Relaxed structures from a DFT study of CH adsorbed on Ir(111) precovered with 5.8 CH per nm²

They can include metastable forms and reference structures, such as a clean host or a free molecule. Learned potentials proposed many of the starting structures, and made any amorphous part.

A slab (C7H7Ir96), relaxed in rev-vdW-DF2 with the first 64 atoms held:
110
Lattice="10.9144 0 0 -5.4572 9.4522 0 0 0 27.5" pbc="T T F"
Ir 1.364 0.788 6
Ir 4.093 0.788 6
Ir 6.822 0.788 6
Ir 9.55 0.788 6
Ir 0 3.151 6
Ir 2.729 3.151 6
Ir 5.457 3.151 6
Ir 8.186 3.151 6
Ir -1.364 5.514 6
Ir 1.364 5.514 6
Ir 4.093 5.514 6
Ir 6.822 5.514 6
Ir -2.729 7.877 6
Ir 0 7.877 6
Ir 2.729 7.877 6
Ir 5.457 7.877 6
Ir 0 0 8.228
Ir 2.729 0 8.228
Ir 5.457 0 8.228
Ir 8.186 0 8.228
Ir -1.364 2.363 8.228
Ir 1.364 2.363 8.228
Ir 4.093 2.363 8.228
Ir 6.822 2.363 8.228
Ir -2.729 4.726 8.228
Ir 0 4.726 8.228
Ir 2.729 4.726 8.228
Ir 5.457 4.726 8.228
Ir -4.093 7.089 8.228
Ir -1.364 7.089 8.228
Ir 1.364 7.089 8.228
Ir 4.093 7.089 8.228
Ir 0 1.575 10.456
Ir 2.729 1.575 10.456
Ir 5.457 1.575 10.456
Ir 8.186 1.575 10.456
Ir -1.364 3.938 10.456
Ir 1.364 3.938 10.456
Ir 4.093 3.938 10.456
Ir 6.822 3.938 10.456
Ir -2.729 6.301 10.456
Ir 0 6.301 10.456
Ir 2.729 6.301 10.456
Ir 5.457 6.301 10.456
Ir -4.093 8.665 10.456
Ir -1.364 8.665 10.456
Ir 1.364 8.665 10.456
Ir 4.093 8.665 10.456
Ir 1.364 0.788 12.684
Ir 4.093 0.788 12.684
Ir 6.822 0.788 12.684
Ir 9.55 0.788 12.684
Ir 0 3.151 12.684
Ir 2.729 3.151 12.684
Ir 5.457 3.151 12.684
Ir 8.186 3.151 12.684
Ir -1.364 5.514 12.684
Ir 1.364 5.514 12.684
Ir 4.093 5.514 12.684
Ir 6.822 5.514 12.684
Ir -2.729 7.877 12.684
Ir 0 7.877 12.684
Ir 2.729 7.877 12.684
Ir 5.457 7.877 12.684
Ir 0.005 0.001 14.862
Ir 8.193 0.007 14.906
Ir 1.379 2.358 14.92
Ir 4.105 2.37 14.9
Ir 6.818 2.365 14.874
Ir 9.548 2.364 14.884
Ir -2.716 4.722 14.93
Ir -0.008 4.726 14.889
Ir 2.724 4.728 14.915
Ir 5.464 4.726 14.87
Ir -4.09 7.084 14.904
Ir -1.364 7.084 14.891
Ir 1.367 7.08 14.885
Ir 4.105 7.083 14.899
Ir -2.732 9.445 14.883
Ir 0.012 9.43 14.895
Ir 8.208 1.579 17.14
Ir -1.325 3.9 17.134
Ir -2.747 6.322 17.139
Ir 2.764 6.344 17.141
Ir 5.464 6.27 17.14
Ir -4.072 8.664 17.142
Ir 1.401 8.681 17.144
Ir 5.468 1.512 17.167
Ir -0.023 1.558 17.15
Ir 2.793 1.587 17.181
Ir 4.068 3.944 17.248
Ir 4.106 8.646 17.156
Ir -1.387 8.739 17.161
Ir 1.393 3.883 17.251
Ir 6.85 3.945 17.261
Ir 0.009 6.295 17.324
C 6.845 2.264 18.424
C -1.492 7.189 18.432
C 1.502 7.175 18.447
C -5.441 9.44 18.394
C 2.753 3.08 18.528
C -0.033 4.597 18.493
C 5.45 4.787 18.48
H 6.831 2.207 19.52
H -1.552 7.221 19.527
H 1.567 7.212 19.543
H -5.435 9.436 19.493
H 2.754 3.043 19.624
H -0.075 4.566 19.589
H 5.445 4.814 19.576

A slab (C7H7Ir96), relaxed in rev-vdW-DF2 with the first 64 atoms held:
110
Lattice="10.9144 0 0 -5.4572 9.4522 0 0 0 27.5" pbc="T T F"
Ir 1.364 0.788 6
Ir 4.093 0.788 6
Ir 6.822 0.788 6
Ir 9.55 0.788 6
Ir 0 3.151 6
Ir 2.729 3.151 6
Ir 5.457 3.151 6
Ir 8.186 3.151 6
Ir -1.364 5.514 6
Ir 1.364 5.514 6
Ir 4.093 5.514 6
Ir 6.822 5.514 6
Ir -2.729 7.877 6
Ir 0 7.877 6
Ir 2.729 7.877 6
Ir 5.457 7.877 6
Ir 0 0 8.228
Ir 2.729 0 8.228
Ir 5.457 0 8.228
Ir 8.186 0 8.228
Ir -1.364 2.363 8.228
Ir 1.364 2.363 8.228
Ir 4.093 2.363 8.228
Ir 6.822 2.363 8.228
Ir -2.729 4.726 8.228
Ir 0 4.726 8.228
Ir 2.729 4.726 8.228
Ir 5.457 4.726 8.228
Ir -4.093 7.089 8.228
Ir -1.364 7.089 8.228
Ir 1.364 7.089 8.228
Ir 4.093 7.089 8.228
Ir 0 1.575 10.456
Ir 2.729 1.575 10.456
Ir 5.457 1.575 10.456
Ir 8.186 1.575 10.456
Ir -1.364 3.938 10.456
Ir 1.364 3.938 10.456
Ir 4.093 3.938 10.456
Ir 6.822 3.938 10.456
Ir -2.729 6.301 10.456
Ir 0 6.301 10.456
Ir 2.729 6.301 10.456
Ir 5.457 6.301 10.456
Ir -4.093 8.665 10.456
Ir -1.364 8.665 10.456
Ir 1.364 8.665 10.456
Ir 4.093 8.665 10.456
Ir 1.364 0.788 12.684
Ir 4.093 0.788 12.684
Ir 6.822 0.788 12.684
Ir 9.55 0.788 12.684
Ir 0 3.151 12.684
Ir 2.729 3.151 12.684
Ir 5.457 3.151 12.684
Ir 8.186 3.151 12.684
Ir -1.364 5.514 12.684
Ir 1.364 5.514 12.684
Ir 4.093 5.514 12.684
Ir 6.822 5.514 12.684
Ir -2.729 7.877 12.684
Ir 0 7.877 12.684
Ir 2.729 7.877 12.684
Ir 5.457 7.877 12.684
Ir -1.358 2.366 14.871
Ir 1.367 2.366 14.891
Ir 4.089 2.369 14.873
Ir 6.822 2.358 14.91
Ir 0.006 4.723 14.916
Ir 2.732 4.723 14.918
Ir 5.466 4.723 14.903
Ir 8.188 4.72 14.902
Ir -4.091 7.084 14.929
Ir -1.362 7.097 14.869
Ir 1.368 7.079 14.916
Ir 4.09 7.096 14.869
Ir -2.719 9.446 14.883
Ir 0.009 9.446 14.912
Ir 2.732 9.445 14.91
Ir 5.46 9.445 14.883
Ir -1.357 3.871 17.138
Ir 4.11 3.873 17.138
Ir 6.836 4.003 17.144
Ir -1.388 8.602 17.13
Ir 4.141 8.601 17.134
Ir -4.083 8.744 17.065
Ir 1.376 8.725 17.147
Ir 0.04 1.537 17.164
Ir 2.712 1.536 17.169
Ir 5.481 1.551 17.247
Ir 8.186 1.551 17.247
Ir 1.376 3.969 17.169
Ir 0.024 6.284 17.247
Ir -2.723 6.274 17.261
Ir 2.729 6.284 17.25
Ir 5.475 6.273 17.264
C -1.289 2.357 18.439
C 4.043 2.359 18.442
C 6.833 0.738 18.523
C 1.374 5.455 18.52
C 6.832 5.461 18.532
C -1.349 7.13 18.488
C 4.103 7.13 18.492
H -1.235 2.387 19.535
H 3.993 2.392 19.538
H 6.832 0.691 19.619
H 1.371 5.408 19.616
H 6.832 5.405 19.627
H -1.344 7.19 19.584
H 4.098 7.191 19.588

A slab (C7H7Ir96), relaxed in rev-vdW-DF2 with the first 64 atoms held:
110
Lattice="10.9144 0 0 -5.4572 9.4522 0 0 0 27.5" pbc="T T F"
Ir 1.364 0.788 6
Ir 4.093 0.788 6
Ir 6.822 0.788 6
Ir 9.55 0.788 6
Ir 0 3.151 6
Ir 2.729 3.151 6
Ir 5.457 3.151 6
Ir 8.186 3.151 6
Ir -1.364 5.514 6
Ir 1.364 5.514 6
Ir 4.093 5.514 6
Ir 6.822 5.514 6
Ir -2.729 7.877 6
Ir 0 7.877 6
Ir 2.729 7.877 6
Ir 5.457 7.877 6
Ir 0 0 8.228
Ir 2.729 0 8.228
Ir 5.457 0 8.228
Ir 8.186 0 8.228
Ir -1.364 2.363 8.228
Ir 1.364 2.363 8.228
Ir 4.093 2.363 8.228
Ir 6.822 2.363 8.228
Ir -2.729 4.726 8.228
Ir 0 4.726 8.228
Ir 2.729 4.726 8.228
Ir 5.457 4.726 8.228
Ir -4.093 7.089 8.228
Ir -1.364 7.089 8.228
Ir 1.364 7.089 8.228
Ir 4.093 7.089 8.228
Ir 0 1.575 10.456
Ir 2.729 1.575 10.456
Ir 5.457 1.575 10.456
Ir 8.186 1.575 10.456
Ir -1.364 3.938 10.456
Ir 1.364 3.938 10.456
Ir 4.093 3.938 10.456
Ir 6.822 3.938 10.456
Ir -2.729 6.301 10.456
Ir 0 6.301 10.456
Ir 2.729 6.301 10.456
Ir 5.457 6.301 10.456
Ir -4.093 8.665 10.456
Ir -1.364 8.665 10.456
Ir 1.364 8.665 10.456
Ir 4.093 8.665 10.456
Ir 1.364 0.788 12.684
Ir 4.093 0.788 12.684
Ir 6.822 0.788 12.684
Ir 9.55 0.788 12.684
Ir 0 3.151 12.684
Ir 2.729 3.151 12.684
Ir 5.457 3.151 12.684
Ir 8.186 3.151 12.684
Ir -1.364 5.514 12.684
Ir 1.364 5.514 12.684
Ir 4.093 5.514 12.684
Ir 6.822 5.514 12.684
Ir -2.729 7.877 12.684
Ir 0 7.877 12.684
Ir 2.729 7.877 12.684
Ir 5.457 7.877 12.684
Ir 2.728 0.002 14.89
Ir 5.457 0.008 14.896
Ir 10.907 0.005 14.896
Ir 6.83 2.347 14.91
Ir -1.358 2.359 14.867
Ir 1.377 2.365 14.889
Ir 4.102 2.356 14.92
Ir 0.006 4.723 14.911
Ir 2.731 4.732 14.87
Ir 5.459 4.724 14.877
Ir 8.182 4.714 14.896
Ir -4.072 7.088 14.894
Ir -1.358 7.091 14.883
Ir 1.359 7.1 14.911
Ir 4.092 7.069 14.892
Ir 2.736 9.445 14.885
Ir 0.044 1.592 17.143
Ir 2.71 1.585 17.137
Ir 5.488 1.59 17.133
Ir -1.352 3.941 17.149
Ir 6.838 3.931 17.145
Ir -2.721 6.258 17.142
Ir 0.015 6.274 17.141
Ir 2.724 6.309 17.142
Ir 1.384 3.936 17.153
Ir 5.5 6.346 17.163
Ir 1.409 8.646 17.237
Ir 4.143 8.601 17.168
Ir -4.153 8.655 17.165
Ir 8.211 1.591 17.263
Ir 4.109 3.91 17.266
Ir -1.367 8.66 17.31
C 2.585 0.068 18.437
C -1.254 2.417 18.431
C 2.674 4.768 18.434
C 5.551 4.772 18.425
C -1.362 6.929 18.437
C 5.513 0.099 18.461
C 2.841 9.389 18.458
H 2.541 0.103 19.533
H -1.19 2.415 19.527
H 2.641 4.824 19.53
H 5.59 4.811 19.521
H -1.358 6.862 19.533
H 5.556 0.159 19.557
H 2.877 9.389 19.555

A slab (C7H7Ir96), relaxed in rev-vdW-DF2 with the first 64 atoms held:
110
Lattice="10.9144 0 0 -5.4572 9.4522 0 0 0 27.5" pbc="T T F"
Ir 1.364 0.788 6
Ir 4.093 0.788 6
Ir 6.822 0.788 6
Ir 9.55 0.788 6
Ir 0 3.151 6
Ir 2.729 3.151 6
Ir 5.457 3.151 6
Ir 8.186 3.151 6
Ir -1.364 5.514 6
Ir 1.364 5.514 6
Ir 4.093 5.514 6
Ir 6.822 5.514 6
Ir -2.729 7.877 6
Ir 0 7.877 6
Ir 2.729 7.877 6
Ir 5.457 7.877 6
Ir 0 0 8.228
Ir 2.729 0 8.228
Ir 5.457 0 8.228
Ir 8.186 0 8.228
Ir -1.364 2.363 8.228
Ir 1.364 2.363 8.228
Ir 4.093 2.363 8.228
Ir 6.822 2.363 8.228
Ir -2.729 4.726 8.228
Ir 0 4.726 8.228
Ir 2.729 4.726 8.228
Ir 5.457 4.726 8.228
Ir -4.093 7.089 8.228
Ir -1.364 7.089 8.228
Ir 1.364 7.089 8.228
Ir 4.093 7.089 8.228
Ir 0 1.575 10.456
Ir 2.729 1.575 10.456
Ir 5.457 1.575 10.456
Ir 8.186 1.575 10.456
Ir -1.364 3.938 10.456
Ir 1.364 3.938 10.456
Ir 4.093 3.938 10.456
Ir 6.822 3.938 10.456
Ir -2.729 6.301 10.456
Ir 0 6.301 10.456
Ir 2.729 6.301 10.456
Ir 5.457 6.301 10.456
Ir -4.093 8.665 10.456
Ir -1.364 8.665 10.456
Ir 1.364 8.665 10.456
Ir 4.093 8.665 10.456
Ir 1.364 0.788 12.684
Ir 4.093 0.788 12.684
Ir 6.822 0.788 12.684
Ir 9.55 0.788 12.684
Ir 0 3.151 12.684
Ir 2.729 3.151 12.684
Ir 5.457 3.151 12.684
Ir 8.186 3.151 12.684
Ir -1.364 5.514 12.684
Ir 1.364 5.514 12.684
Ir 4.093 5.514 12.684
Ir 6.822 5.514 12.684
Ir -2.729 7.877 12.684
Ir 0 7.877 12.684
Ir 2.729 7.877 12.684
Ir 5.457 7.877 12.684
Ir 2.725 0.004 14.895
Ir 5.458 0.001 14.913
Ir 8.191 0.001 14.88
Ir 6.823 2.348 14.881
Ir 1.364 2.367 14.92
Ir 4.106 2.363 14.866
Ir 9.556 2.352 14.885
Ir -2.721 4.73 14.899
Ir 0.001 4.719 14.875
Ir 2.729 4.721 14.865
Ir 5.463 4.719 14.934
Ir -1.349 7.088 14.886
Ir 1.381 7.089 14.935
Ir 4.081 7.088 14.874
Ir 6.818 7.077 14.888
Ir 5.451 9.44 14.925
Ir 5.468 1.617 17.136
Ir 8.196 1.623 17.148
Ir 4.046 3.905 17.143
Ir 1.375 3.996 17.138
Ir 2.805 6.251 17.133
Ir 0.037 1.555 17.173
Ir -1.351 3.895 17.161
Ir 6.881 3.936 17.187
Ir -2.784 6.334 17.161
Ir 0.001 6.308 17.249
Ir -1.339 8.582 17.165
Ir -4.024 8.706 17.164
Ir 1.329 8.681 17.235
Ir 4.095 8.657 17.238
Ir 2.738 1.559 17.256
Ir 5.491 6.282 17.254
C 8.166 0.093 18.447
C 4.16 2.385 18.448
C -0.002 4.66 18.436
C 1.336 0.769 18.488
C 6.889 5.471 18.488
C 4.074 7.036 18.474
C -0.023 7.887 18.52
H 8.172 0.118 19.544
H 4.226 2.419 19.544
H 0.009 4.587 19.532
H 1.286 0.732 19.583
H 6.944 5.457 19.583
H 3.995 7.027 19.569
H -0.068 7.92 19.615

A slab (C7H7Ir96), relaxed in rev-vdW-DF2 with the first 64 atoms held:
110
Lattice="10.9144 0 0 -5.4572 9.4522 0 0 0 27.5" pbc="T T F"
Ir 1.364 0.788 6
Ir 4.093 0.788 6
Ir 6.822 0.788 6
Ir 9.55 0.788 6
Ir 0 3.151 6
Ir 2.729 3.151 6
Ir 5.457 3.151 6
Ir 8.186 3.151 6
Ir -1.364 5.514 6
Ir 1.364 5.514 6
Ir 4.093 5.514 6
Ir 6.822 5.514 6
Ir -2.729 7.877 6
Ir 0 7.877 6
Ir 2.729 7.877 6
Ir 5.457 7.877 6
Ir 0 0 8.228
Ir 2.729 0 8.228
Ir 5.457 0 8.228
Ir 8.186 0 8.228
Ir -1.364 2.363 8.228
Ir 1.364 2.363 8.228
Ir 4.093 2.363 8.228
Ir 6.822 2.363 8.228
Ir -2.729 4.726 8.228
Ir 0 4.726 8.228
Ir 2.729 4.726 8.228
Ir 5.457 4.726 8.228
Ir -4.093 7.089 8.228
Ir -1.364 7.089 8.228
Ir 1.364 7.089 8.228
Ir 4.093 7.089 8.228
Ir 0 1.575 10.456
Ir 2.729 1.575 10.456
Ir 5.457 1.575 10.456
Ir 8.186 1.575 10.456
Ir -1.364 3.938 10.456
Ir 1.364 3.938 10.456
Ir 4.093 3.938 10.456
Ir 6.822 3.938 10.456
Ir -2.729 6.301 10.456
Ir 0 6.301 10.456
Ir 2.729 6.301 10.456
Ir 5.457 6.301 10.456
Ir -4.093 8.665 10.456
Ir -1.364 8.665 10.456
Ir 1.364 8.665 10.456
Ir 4.093 8.665 10.456
Ir 1.364 0.788 12.684
Ir 4.093 0.788 12.684
Ir 6.822 0.788 12.684
Ir 9.55 0.788 12.684
Ir 0 3.151 12.684
Ir 2.729 3.151 12.684
Ir 5.457 3.151 12.684
Ir 8.186 3.151 12.684
Ir -1.364 5.514 12.684
Ir 1.364 5.514 12.684
Ir 4.093 5.514 12.684
Ir 6.822 5.514 12.684
Ir -2.729 7.877 12.684
Ir 0 7.877 12.684
Ir 2.729 7.877 12.684
Ir 5.457 7.877 12.684
Ir 2.737 0.002 14.877
Ir 5.457 0 14.877
Ir -1.359 2.356 14.876
Ir 1.365 2.363 14.927
Ir 4.096 2.355 14.877
Ir 6.829 2.354 14.896
Ir -2.722 4.722 14.918
Ir 0.009 4.725 14.876
Ir 2.734 4.723 14.889
Ir 5.461 4.716 14.917
Ir -4.082 7.091 14.917
Ir -1.353 7.087 14.896
Ir 1.365 7.091 14.911
Ir 4.089 7.091 14.86
Ir -5.452 9.449 14.889
Ir 2.727 9.45 14.911
Ir -0.001 1.526 17.143
Ir 8.192 1.566 17.141
Ir 4.07 3.908 17.139
Ir 1.406 3.964 17.143
Ir 0.011 6.301 17.141
Ir 2.754 6.296 17.146
Ir 4.11 8.645 17.146
Ir -4.078 8.7 17.138
Ir 1.375 8.658 17.139
Ir 6.833 3.961 17.169
Ir -2.742 6.28 17.169
Ir 2.695 1.595 17.274
Ir 5.511 1.602 17.252
Ir -1.35 3.93 17.257
Ir 5.483 6.287 17.255
Ir -1.36 8.604 17.252
C 9.557 2.271 18.43
C 0.083 4.767 18.43
C 4.059 7.109 18.443
C 4.11 2.443 18.475
C 6.871 5.485 18.489
C -2.789 9.397 18.475
C 0.084 9.403 18.453
H 9.588 2.221 19.527
H 0.141 4.764 19.527
H 3.999 7.143 19.539
H 4.12 2.457 19.572
H 6.912 5.461 19.585
H -2.797 9.381 19.572
H 0.102 9.394 19.551
